Relaxed structures from a DFT study of a free-standing (0001) film of 8 cation layers cut from α (corundum, R-3c) Al2O3; indexed on a 4.8 × 4.8 × 13.0 Å cell, with 1 HCl taken up on each face per 20 Å² cell

They can include metastable forms, forms that only their symmetry keeps from distorting, and reference structures, such as a clean host or a free molecule. Many lattices were held, and may come from another functional. Learned potentials proposed many of the starting structures, and made any amorphous part.

A film (16 Al, 2 Cl, 2 H and 24 O atoms), relaxed in r2SCAN+rVV10:
44
Lattice="4.7496 0 0 2.3748 4.1133 0 0 0 34.6" pbc="T T F"
Cl 4.822 0.144 6.987
H 1.528 2.17 8.82
Al 4.751 0.154 9.073
O 6.284 2.724 9.621
O 1.582 0.114 9.812
O 3.839 1.448 9.785
Al 4.651 2.781 10.637
Al 2.377 1.342 10.964
O 5.484 1.513 11.898
O 3.24 2.737 11.906
O 5.476 4.001 11.88
Al 4.745 0.017 12.737
Al 4.753 2.746 13.229
O 1.454 0.008 14.053
O 4.019 1.267 14.056
O 6.39 2.868 14.071
Al 2.37 1.38 14.896
Al 4.745 0.005 15.381
O 3.098 0.12 16.22
O 0.916 1.377 16.219
O 3.101 2.638 16.22
Al 4.747 2.749 17.061
Al 2.372 1.377 17.539
O 4.02 1.488 18.381
O 6.199 2.748 18.378
O 4.02 4.01 18.381
Al 4.747 0.004 19.219
Al 4.744 2.748 19.704
O 3.292 0.006 20.543
O 5.474 1.268 20.547
O 3.091 2.86 20.529
Al 2.378 1.381 21.37
Al 4.738 0.01 21.863
O 1.63 0.066 22.694
O 3.812 1.398 22.702
O 1.654 2.635 22.72
Al 4.781 2.734 23.636
Al 2.297 1.31 23.963
O 5.448 1.432 24.788
O 5.421 4.053 24.814
O 3.163 2.695 24.979
Al 4.622 0.083 25.527
H 3.64 2.413 25.78
Cl 4.663 0.143 27.613
